Relaxed structures from a DFT study of an O vacancy near the interface of orthorhombic Hf0.5Zr0.5O2(100) on amorphous SiO2

They can include metastable forms and reference structures, such as a clean host or a free molecule. Learned potentials proposed many of the starting structures, and made any amorphous part.

A periodic cell (Hf25O173Si37Zr25), relaxed in HSE06:
260
Lattice="11.3069 0 0 0.0483 11.343 0 0 0 25.8547" pbc="T T T"
O 9.706 7.95 0.005
O 11.227 10.23 0.047
O 6.773 1.037 0.142
O 2.894 5.985 0.118
O 4.965 7.643 0.247
O 9.332 1.849 0.255
O 0.375 6.763 0.294
O 7.283 8.834 0.277
O 4.926 4.123 0.402
O 2.472 10.915 0.382
Zr 9.131 4.093 0.949
Zr 2.424 1.813 0.963
Hf 1.116 4.964 0.969
Hf 3.57 9.285 1.079
Zr 11.305 8.565 1.197
Hf 5.932 2.76 1.349
Zr 4.649 5.826 1.289
Zr 6.846 10.685 1.288
Hf 10.472 0.578 1.438
Hf 8.239 7.367 1.403
O 4.257 1.599 1.788
O 10.924 3.692 1.85
O 8.801 10.726 1.755
O 6.593 6.185 1.872
O 1.868 8.438 1.892
O 7.693 3.307 2.422
O 5.334 10.071 2.419
O 0.934 1.068 2.467
O 2.023 3.376 2.46
O 3.188 5.56 2.631
O 8.89 5.588 2.596
O 9.915 7.908 2.558
O 6.486 1.008 2.74
O 4.159 7.897 2.677
O 11.036 10.207 2.694
O 0.704 6.137 2.933
O 5.295 4.028 2.999
O 7.5 8.658 2.976
O 3.022 10.728 3.036
O 9.796 1.614 3.101
Zr 4.601 0.492 3.623
Zr 0.259 2.826 3.626
Zr 2.424 7.306 3.626
Zr 7.058 5.097 3.654
Zr 9.271 9.67 3.729
Hf 7.957 1.793 4.028
Hf 3.435 4.058 4.017
Hf 10.306 6.278 4.027
Hf 5.66 8.572 3.975
Hf 1.26 10.86 3.992
O 3.518 1.972 4.475
O 10.358 4.225 4.538
O 5.844 6.515 4.484
O 1.269 8.777 4.513
O 8.111 11.085 4.533
O 0.516 1.262 5.041
O 5.073 10.327 5.035
O 7.309 3.54 5.059
O 2.766 5.793 5.112
O 9.582 8.071 5.058
O 8.484 5.802 5.237
O 6.203 1.276 5.348
O 1.692 3.529 5.251
O 3.963 8.059 5.281
O 10.727 10.357 5.282
O 4.697 4.247 5.717
O 0.202 6.516 5.719
O 6.979 8.807 5.678
O 2.483 11.076 5.724
O 9.184 2.009 5.76
Zr 2.309 1.778 6.297
Zr 9.108 4.061 6.312
Zr 4.578 6.322 6.294
Zr 0.08 8.609 6.283
Zr 6.855 10.869 6.298
Hf 10.369 0.612 6.625
Hf 8.123 7.406 6.604
Hf 3.649 9.659 6.627
Hf 5.856 2.861 6.677
Hf 1.362 5.116 6.671
O 6.426 6.226 7.13
O 1.921 8.55 7.147
O 4.127 1.744 7.205
O 10.937 3.982 7.201
O 8.679 10.829 7.185
O 0.826 1.124 7.622
O 9.892 7.941 7.647
O 7.619 3.426 7.732
O 3.139 5.652 7.691
O 5.401 10.227 7.659
O 11.036 10.206 7.841
O 8.773 5.674 7.869
O 4.266 7.97 7.887
O 6.509 1.155 7.995
O 1.973 3.389 7.972
O 7.517 8.562 8.33
O 9.769 1.76 8.429
O 5.238 3.953 8.437
O 0.753 6.264 8.354
O 3.062 10.814 8.385
Zr 6.936 5.21 8.938
Zr 2.498 7.412 8.898
Zr 9.218 9.724 8.893
Zr 4.731 0.632 8.981
Zr 0.172 2.866 8.974
Hf 10.211 6.397 9.205
Hf 1.218 10.815 9.175
Hf 5.701 8.696 9.299
Hf 7.924 1.917 9.366
Hf 3.421 4.019 9.378
O 5.703 6.604 9.704
O 1.221 8.761 9.675
O 10.348 4.342 9.895
O 3.515 1.954 10.016
O 8.291 11.272 9.963
O 0.6 1.202 10.156
O 9.607 8.135 10.233
O 2.721 5.806 10.27
O 5.173 10.463 10.25
O 7.31 3.703 10.444
O 8.421 5.951 10.425
O 10.707 10.359 10.368
O 6.192 1.454 10.645
O 3.888 8.192 10.566
O 1.598 3.518 10.691
O 7.029 8.962 10.944
O 9.165 2.208 11.149
O 4.661 4.303 11.063
O 11.31 6.525 11.058
O 2.272 10.857 11.146
Zr 9.058 4.258 11.541
Zr 4.43 6.397 11.465
Zr 0.12 8.648 11.456
Zr 2.15 1.561 11.565
Hf 10.014 0.42 11.667
Zr 6.744 10.968 11.688
Hf 8.221 7.552 11.835
Hf 1.183 5.212 11.934
Hf 5.914 3.061 12.13
O 6.363 6.382 12.167
O 1.803 8.253 12.317
Hf 3.336 9.503 12.337
O 8.466 11.141 12.58
O 0.262 1.47 12.693
O 10.805 3.92 12.72
O 2.955 5.836 12.851
O 9.868 8.197 12.883
O 10.971 10.325 12.925
O 3.465 1.037 13
O 8.77 5.821 13.004
O 6.082 1.284 13.148
O 5.149 10.415 13.088
O 4.598 7.742 13.202
O 7.459 3.824 13.268
O 1.865 3.29 13.363
O 7.272 8.3 13.524
Si 0.259 2.795 13.636
O 4.539 3.476 13.582
Si 6.094 7.25 13.577
Si 4.789 0.527 13.795
O 0.775 5.862 13.836
Si 10.305 9.306 14.005
Si 7.812 5.183 14.167
O 2.678 9.89 14.19
Si 3.182 3.563 14.409
Si 2.253 6.17 14.359
O 6.483 6.044 14.629
O 0.257 8.76 14.837
O 9.156 9.674 15.079
O 2.916 4.946 15.197
O 2.478 7.497 15.234
Si 1.822 8.99 15.206
O 4.783 0.68 15.423
O 2.933 2.402 15.507
O 8.701 5.051 15.511
O 0.325 0.424 15.912
Si 11.165 1.975 15.858
O 9.582 1.954 16.253
Si 4.164 1.855 16.386
O 9.446 7.462 16.454
O 5.152 3.145 16.565
Si 9.152 9.053 16.588
Si 9.408 5.878 16.728
O 1.703 9.679 16.692
O 0.645 2.89 16.946
O 10.86 5.221 17.003
Si 0.468 10.65 17.107
O 10.374 9.829 17.337
O 7.567 3.078 17.399
O 7.721 9.247 17.37
Si 8.889 2.245 17.696
Si 6.106 3.58 17.798
O 3.708 1.433 17.888
Si 11.225 3.944 17.943
O 8.676 5.609 18.13
O 6.146 5.16 18.179
O 0.661 0.155 18.476
O 8.511 0.899 18.496
O 9.938 3.146 18.54
Si 7.069 8.988 18.857
Si 7.373 5.867 19.015
O 5.61 2.738 19.083
O 0.818 4.376 19.193
O 7.352 7.453 19.238
O 5.464 9.081 19.193
Si 4.283 1.86 19.36
O 1.363 6.914 19.647
O 7.777 10.08 19.818
Si 8.56 0.116 19.911
O 0.715 9.419 19.895
Si 0.354 10.973 19.969
O 4.697 0.52 20.13
Si 1.236 5.444 20.309
O 10.112 11.125 20.31
O 3.343 2.675 20.412
O 7.492 5.159 20.454
Si 1.584 8.251 20.532
O 3.135 8.702 20.499
Si 4.738 8.802 20.637
O 2.679 5.103 20.915
O 1.095 0.412 21.125
O 7.997 1.061 21.079
O 5.121 4.375 21.254
O 5.282 7.462 21.365
Si 3.607 3.918 21.452
O 0.229 5.526 21.586
Si 4.735 0.174 21.714
Si 6.625 4.662 21.72
O 5.126 9.952 21.712
O 0.957 7.987 22.009
O 7.287 3.31 22.272
O 3.33 0.429 22.415
Si 7.303 1.709 22.36
O 5.821 1.083 22.484
Si 1.749 0.634 22.572
Si 0.449 6.633 22.768
O 6.541 5.792 22.877
Si 5.512 7.042 22.914
O 3.372 3.676 23.042
O 1.425 2.107 23.163
O 8.125 1.396 23.731
O 4.125 6.707 23.651
O 10.415 6.71 23.665
O 1.273 10.903 23.68
O 1.647 6.287 23.778
O 6.206 8.238 23.776
Si 2.522 2.84 24.148
Si 2.847 6.955 24.648
O 3.329 1.735 24.987
Si 7.959 1.876 25.249
O 2.693 8.473 25.177
Si 10.218 6.412 25.266
Si 5.901 8.673 25.281
Si 1.167 11.073 25.268
O 1.877 3.562 25.507
O 10.708 4.776 25.544
O 7.472 3.373 25.632
O 5.231 10.095 25.666
O 0.609 1.192 25.793
O 8.669 5.866 25.832

A periodic cell (Hf50O347Si74Zr50, charge +2), relaxed in HSE06:
521
Lattice="11.3553 11.343 0 -11.2586 11.343 0 0 0 25.8547" pbc="T T T"
O -1.6 7.98 0.042
O -1.562 19.31 0.025
O 2.89 6.025 0.053
O -0.065 10.222 0.112
O -0.047 21.595 0.055
O 4.997 7.657 0.226
O -4.042 8.825 0.247
O -4.515 12.404 0.167
O 6.805 12.418 0.214
O 2.917 17.335 0.194
O 0.397 6.803 0.254
O -6.36 7.644 0.252
O 7.303 8.854 0.274
O -1.943 13.226 0.302
O 9.373 13.232 0.276
O 0.393 18.107 0.334
O -8.84 10.926 0.361
O 2.494 10.942 0.428
O -6.373 15.469 0.401
O 4.949 15.47 0.447
Zr -2.174 4.135 0.939
Hf 1.122 5.001 0.93
Zr -8.839 13.183 0.924
Hf 3.603 9.299 1.049
Zr 2.472 13.169 0.988
Zr -2.132 15.45 0.97
Hf 1.138 16.313 0.988
Hf -7.749 9.289 1.069
Zr 4.638 5.851 1.247
Zr 0.003 8.551 1.24
Zr 0.049 19.928 1.198
Zr -4.474 10.68 1.262
Zr 6.853 10.687 1.29
Zr 4.693 17.184 1.318
Hf -3.08 7.381 1.397
Hf -0.796 11.922 1.443
Hf 10.522 11.941 1.429
Hf -5.351 14.12 1.355
Hf 5.975 14.124 1.395
Hf -3.021 18.727 1.408
O -2.519 10.727 1.748
O -0.373 3.734 1.831
O 8.806 10.75 1.768
O -7.021 12.949 1.774
O 4.298 12.961 1.827
O -4.714 6.184 1.881
O 1.896 8.479 1.881
O -0.334 15.038 1.869
O -4.676 17.536 1.869
O 1.912 19.79 1.912
O 0.939 1.083 2.449
O 2.024 3.392 2.441
O -5.979 10.075 2.401
O 5.329 10.086 2.406
O -3.578 14.662 2.437
O 7.756 14.665 2.443
O 0.984 12.41 2.472
O 2.072 14.723 2.531
O -2.409 5.605 2.586
O 3.166 5.576 2.583
O -1.415 7.919 2.578
O -2.364 16.944 2.595
O -1.337 19.262 2.564
O -7.148 7.902 2.673
O 4.178 7.895 2.65
O -0.283 10.212 2.715
O -4.786 12.353 2.723
O 3.277 16.905 2.704
O -0.216 21.565 2.692
O 6.536 12.361 2.79
O 0.698 6.212 2.904
O 0.773 17.481 2.948
O -3.818 8.67 2.965
O 7.5 8.687 2.962
O -8.282 10.727 3.022
O -5.973 15.384 2.999
O -1.498 1.637 3.099
O 3.036 10.749 3.07
O -1.46 12.964 3.096
O 5.358 15.361 3.053
Zr 0.268 2.845 3.596
Zr 2.433 7.328 3.596
Zr -6.657 11.845 3.6
Zr 4.651 11.848 3.628
Zr 0.305 14.166 3.633
Zr -4.208 16.457 3.632
Zr 2.484 18.645 3.632
Zr -4.235 5.102 3.66
Zr -2.05 9.674 3.722
Zr 9.284 9.687 3.719
Hf 5.659 8.583 3.948
Hf 3.428 4.076 3.983
Hf -0.996 6.303 4.019
Hf -5.648 8.578 3.96
Hf -10.034 10.872 3.973
Hf 1.262 10.861 3.975
Hf 8.027 13.15 4.033
Hf -3.316 13.151 3.995
Hf -0.936 17.634 4.02
Hf 3.498 15.403 4.074
O -0.925 4.257 4.52
O -5.465 6.523 4.487
O 5.845 6.533 4.481
O 1.299 8.786 4.519
O -3.189 11.104 4.517
O -7.739 13.333 4.454
O -0.886 15.588 4.524
O 1.325 20.126 4.522
O 8.134 11.098 4.551
O 3.618 13.319 4.553
O 0.54 1.276 5.015
O -6.227 10.332 5.019
O 5.086 10.336 5.036
O 0.577 12.594 5.025
O 2.779 5.817 5.086
O -1.711 8.084 5.074
O -3.966 14.901 5.052
O 7.376 14.889 5.068
O -1.663 19.424 5.054
O 1.699 3.555 5.232
O -2.814 5.824 5.232
O 2.815 17.137 5.169
O -2.781 17.158 5.197
O -7.339 8.065 5.276
O 3.972 8.084 5.269
O -0.559 10.327 5.267
O -5.072 12.635 5.301
O -0.524 21.711 5.273
O 6.285 12.613 5.435
O 1.779 14.846 5.354
O 6.989 8.82 5.635
O 0.217 6.538 5.717
O -4.323 8.811 5.667
O -8.807 11.084 5.711
O 2.499 11.096 5.738
O -2.071 13.372 5.685
O 9.283 13.39 5.742
O -6.575 15.605 5.71
O 0.251 17.851 5.738
O 4.789 15.617 5.754
Zr -2.151 4.091 6.292
Zr 4.588 6.333 6.271
Zr 0.108 8.622 6.288
Zr 6.881 10.831 6.29
Zr -4.452 10.883 6.261
Zr -8.93 13.143 6.262
Zr 2.383 13.087 6.325
Zr -2.162 15.416 6.252
Zr 4.66 17.685 6.283
Zr 0.158 19.954 6.262
Hf -0.899 11.937 6.529
Hf -3.14 7.453 6.598
Hf -7.638 9.668 6.611
Hf 3.668 9.672 6.604
Hf 10.457 11.986 6.585
Hf -5.401 14.216 6.632
Hf -3.126 18.752 6.566
Hf 1.395 5.142 6.653
Hf 5.958 14.224 6.689
Hf 1.412 16.448 6.724
O -4.832 6.27 7.123
O -2.619 10.76 7.115
O -4.827 17.578 7.128
O -0.322 3.998 7.187
O 1.948 8.598 7.156
O 8.682 10.942 7.208
O -7.123 13.098 7.191
O -0.341 15.319 7.15
O 2.004 19.897 7.154
O 4.137 13.267 7.359
O 0.852 1.146 7.586
O -5.881 10.215 7.644
O 0.835 12.514 7.593
O -1.368 19.313 7.62
O 3.165 5.686 7.688
O -1.374 8.001 7.675
O 5.382 10.291 7.676
O -3.628 14.776 7.716
O 7.728 14.789 7.701
O 3.243 16.979 7.735
O -2.486 17.04 7.812
O -0.207 21.563 7.804
O -2.45 5.724 7.855
O -7.017 7.967 7.885
O 4.28 8.006 7.863
O -0.243 10.269 7.874
O -4.745 12.488 7.899
O 2.018 3.414 7.955
O 6.51 12.566 8.118
O 7.515 8.653 8.211
O -1.579 13.001 8.21
O 0.79 6.331 8.332
O 1.914 14.853 8.251
O 0.838 17.671 8.342
O -1.488 1.794 8.419
O -3.742 8.551 8.361
O -8.218 10.831 8.367
O 3.066 10.937 8.395
O -5.982 15.285 8.434
O 5.398 15.384 8.44
Zr 9.235 9.757 8.837
Zr -4.266 5.283 8.884
Zr 2.505 7.481 8.896
Zr -2.059 9.814 8.896
Zr -6.505 11.975 8.937
Zr -0.041 14.125 8.897
Zr -4.296 16.545 8.915
Zr 2.573 18.758 8.888
Zr 0.222 2.907 8.954
Hf -10.068 10.831 9.12
Zr 4.762 11.993 9.053
Hf -1.034 17.787 9.131
Hf -1.03 6.524 9.211
Hf 5.711 8.719 9.24
Hf 1.229 10.976 9.21
Hf -5.56 8.682 9.285
Hf -3.374 13.234 9.289
Hf 8.053 13.243 9.343
Hf 3.615 15.393 9.27
Hf 3.458 4.044 9.361
O 1.289 20.122 9.631
O -5.578 6.589 9.707
O 5.734 6.634 9.666
O 1.231 8.872 9.683
O -0.87 15.783 9.745
O -0.846 4.467 9.874
O -3.154 11.239 9.872
O 8.389 11.27 10.014
O -7.69 13.301 10.032
O 0.698 1.225 10.092
O 1.003 12.866 10.13
O 2.764 5.844 10.245
O -6.153 10.438 10.22
O 3.676 13.446 10.201
O -1.638 19.544 10.194
O -1.627 8.292 10.308
O 5.22 10.46 10.307
O 7.455 15.061 10.328
O -0.514 21.756 10.327
O -2.809 6.046 10.412
O 2.771 17.024 10.361
O -2.806 17.286 10.355
O 3.885 8.229 10.533
O -0.569 10.646 10.46
O -3.822 14.98 10.479
O 1.663 3.543 10.646
O -7.412 8.136 10.558
O -5.067 12.803 10.561
O -1.706 13.538 10.614
O 7.169 8.904 10.749
O 6.404 12.717 10.835
O 0.145 6.711 11.02
O -4.277 8.941 10.984
O -6.517 15.726 11.032
O -0.027 17.987 10.987
O -2.042 2.262 11.08
O 2.231 10.847 11.144
O 4.801 15.675 11.136
O -9.076 10.771 11.151
Zr 4.492 6.475 11.42
Zr -2.031 15.515 11.441
Zr 0.172 20.071 11.381
Zr -2.192 4.316 11.468
Zr 0.216 8.859 11.468
Zr -9.068 12.867 11.528
Zr 4.577 17.736 11.5
Zr -4.594 10.976 11.612
Hf 10.048 11.789 11.646
Zr 6.902 10.676 11.726
Hf -2.911 18.827 11.744
Hf 1.237 5.277 11.792
Zr 2.321 12.861 11.756
Hf -2.979 7.617 11.872
Hf -1.263 11.964 11.878
Hf 6.086 14.382 11.903
O -4.837 6.447 12.144
O 6.429 6.555 12.136
Hf -5.375 14.428 12.139
O 0.117 15.461 12.124
Hf 1.364 17.114 12.058
O 1.859 19.345 12.181
Hf -7.946 9.432 12.299
O -0.425 3.988 12.51
O 1.82 8.501 12.515
Hf 3.405 9.662 12.487
O 0.254 1.463 12.596
O -2.887 11.206 12.554
O 8.458 11.354 12.663
O 0.439 12.886 12.697
O 3.027 5.866 12.8
O -2.441 17.07 12.933
O -1.319 19.467 12.87
O -0.308 21.624 12.91
O -2.476 5.833 12.993
O -1.258 8.213 12.985
O -6.165 10.365 13.02
O -7.86 12.239 13.01
O 4.674 7.958 13.119
O -0.335 10.447 13.079
O 3.326 11.773 13.149
O -5.225 12.588 13.068
O -1.721 14.102 13.096
O 2.53 14.458 13.065
O 7.545 15.167 13.127
O 3.242 17.18 13.073
O -6.601 7.798 13.165
O 7.308 8.648 13.227
O 5.473 10.711 13.198
O 1.861 3.194 13.293
Si -0.141 14.308 13.277
Si 0.248 2.843 13.416
O 5.33 13.382 13.391
O -4.166 15.359 13.383
Si 6.196 7.53 13.472
O -6.834 14.654 13.501
Si -5.124 7.284 13.567
O -3.916 8.305 13.586
O 0.81 5.81 13.733
Si -6.484 11.807 13.752
Si 4.757 11.983 13.934
O 0.949 17.34 13.95
Si -0.876 20.558 14.014
Si -3.484 5.14 14.088
Si -0.951 9.357 14.083
O -8.616 9.699 14.133
Si -3.482 16.623 14.138
Si 2.287 5.99 14.284
Si 3.122 3.369 14.392
O 3.05 9.72 14.5
Si 2.454 17.395 14.533
O -4.803 6.015 14.57
O -4.587 17.788 14.596
O 0.542 14.596 14.688
Si 2.181 14.647 14.657
O 0.401 19.991 14.808
O -0.334 2.647 14.858
O 2.881 4.766 15.142
O 0.394 9.039 15.121
O 9.245 9.549 15.107
O 2.535 7.24 15.239
O -2.08 9.629 15.202
Si 1.954 20.186 15.238
Si 2.16 8.766 15.349
O 2.739 16.019 15.326
O -2.669 4.859 15.444
O -6.474 11.925 15.38
O 2.691 18.731 15.392
O 2.744 13.446 15.545
O -8.378 13.59 15.521
O -2.624 16.384 15.484
O 4.79 11.998 15.56
O -10.941 11.646 16.008
Si -0.325 1.762 16.215
O -1.991 7.27 16.282
O 0.611 11.357 16.365
Si -7.1 13.078 16.369
Si 4.042 13.158 16.442
O -6.112 14.374 16.489
O -1.709 18.69 16.466
Si -2.269 8.823 16.624
O 9.478 12.91 16.613
O 4.943 14.509 16.558
Si -2.022 20.274 16.625
Si -2.02 5.696 16.674
Si 0.42 9.8 16.702
Si -1.83 17.102 16.71
O 1.844 20.913 16.69
O -1.496 12.711 16.817
O 1.881 9.146 16.923
O -0.596 5.025 17.026
O -0.426 16.329 16.95
Si 0.603 21.842 17.159
O 0.452 2.652 17.318
Si 0.044 12.537 17.318
O -3.681 14.205 17.301
O 7.421 14.385 17.299
O -3.659 9.091 17.417
O 7.804 9.154 17.39
O 0.738 13.99 17.355
O -0.789 21.017 17.386
O -0.932 9.361 17.45
Si -5.123 14.805 17.698
Si 5.968 14.912 17.741
O -7.511 12.671 17.884
Si -2.448 13.411 17.931
Si 8.643 13.512 17.859
O 3.612 12.741 17.955
O -5.047 16.391 18.027
Si -0.319 3.836 18.114
O -2.797 5.577 18.061
Si -0.12 15.187 18.061
O 6.034 16.49 18.121
O -2.54 16.879 18.13
O -10.42 11.297 18.525
O -1.681 3.131 18.674
O 8.033 12.302 18.72
O -1.451 14.458 18.672
O 0.182 11.942 18.803
Si -4.408 8.867 18.892
Si 7.104 8.898 18.864
O -2.97 12.211 18.854
Si -4.083 5.78 18.984
O -5.646 14.058 19.03
Si -3.89 17.103 18.951
O 5.516 14.107 19.061
O 7.28 7.338 19.18
O -6.016 8.993 19.173
O 5.507 9.094 19.199
O 0.552 4.411 19.313
O -4.122 7.347 19.288
Si -6.965 13.182 19.345
O 0.715 15.762 19.286
Si 4.23 13.199 19.398
O 1.264 6.983 19.596
O 0.905 9.628 19.701
O 1.279 18.292 19.724
O -3.755 9.932 19.893
O 7.877 9.904 19.87
Si 8.463 11.401 19.988
Si 0.324 22.318 19.988
Si 0.142 10.992 20.092
Si -2.852 11.236 20.126
O 10.05 11.38 20.052
O 0.471 20.735 20.141
O -6.511 11.9 20.185
O 4.727 11.892 20.173
Si 1.123 5.525 20.306
O -7.95 14.027 20.329
O -3.92 5.018 20.386
Si 1.567 8.347 20.425
O -1.385 10.674 20.429
O 3.266 13.997 20.441
O -3.818 16.388 20.387
Si 1.194 16.814 20.375
O 3.155 8.632 20.45
O -8.335 8.788 20.484
Si -6.73 8.786 20.642
Si 4.749 8.796 20.625
Si 1.495 19.616 20.627
O 2.583 5.112 20.823
O 2.662 16.461 20.917
O -10.294 11.787 21.151
O -6.221 15.754 21.195
O 0.823 11.748 21.317
O 7.946 12.129 21.31
O 5.077 15.659 21.263
Si 3.524 3.94 21.37
O -6.221 7.435 21.379
O 5.329 7.472 21.352
O -3.301 12.117 21.366
Si 3.552 15.25 21.463
O 0.171 5.676 21.606
O -6.298 9.926 21.711
O 5.057 9.949 21.726
Si 4.689 11.509 21.747
Si -4.7 15.943 21.661
Si 6.591 15.926 21.692
O 0.226 16.854 21.677
Si -6.587 11.502 21.754
O 0.845 8.17 21.883
O 1.036 19.293 22.146
O -4.098 14.552 22.191
O 7.254 14.568 22.24
O 3.232 11.741 22.339
O -8.02 11.797 22.368
Si -4.051 12.975 22.466
Si 7.235 12.976 22.451
Si -9.592 11.996 22.57
Si 1.679 11.962 22.645
O -5.529 12.352 22.628
O 5.726 12.415 22.594
Si 0.41 6.828 22.727
O -4.823 5.763 22.803
O -4.72 17.076 22.823
Si -5.874 6.998 22.901
Si 5.554 7.021 22.889
Si 0.476 17.944 22.856
O 3.284 3.698 22.964
O 3.324 15.024 23.055
O 1.348 2.121 23.17
O 1.397 13.434 23.247
O 4.163 6.72 23.635
O 1.655 6.501 23.681
O -0.902 6.848 23.669
O -10.077 10.905 23.678
O 4.137 17.981 23.706
O -0.882 18.062 23.709
O -5.156 8.193 23.752
O 6.269 8.2 23.765
O 1.263 10.858 23.758
O 8.094 12.736 23.807
O -3.162 12.789 23.805
O 1.652 17.554 23.877
Si 2.475 2.867 24.104
Si 2.521 14.179 24.18
Si 2.877 7.024 24.601
Si 2.866 18.266 24.695
O -7.959 13.115 24.945
O 3.357 13.084 25.004
O 2.761 8.534 25.158
O 2.708 19.796 25.192
Si -1.093 6.467 25.25
Si -5.429 8.658 25.256
Si 5.938 8.68 25.252
Si -10.156 11.086 25.262
Si 1.175 11.066 25.331
Si -3.321 13.253 25.31
Si 7.981 13.253 25.304
Si -1.067 17.764 25.299
O 1.856 3.6 25.473
O -0.605 4.829 25.52
O -6.09 10.087 25.641
O 5.268 10.106 25.637
O 1.908 14.901 25.556
O -0.57 16.124 25.567
O -3.814 14.749 25.68
O 7.499 14.753 25.669
O 0.6 1.21 25.783
O -2.646 5.902 25.81
O 0.648 12.532 25.823
O -2.61 17.222 25.849
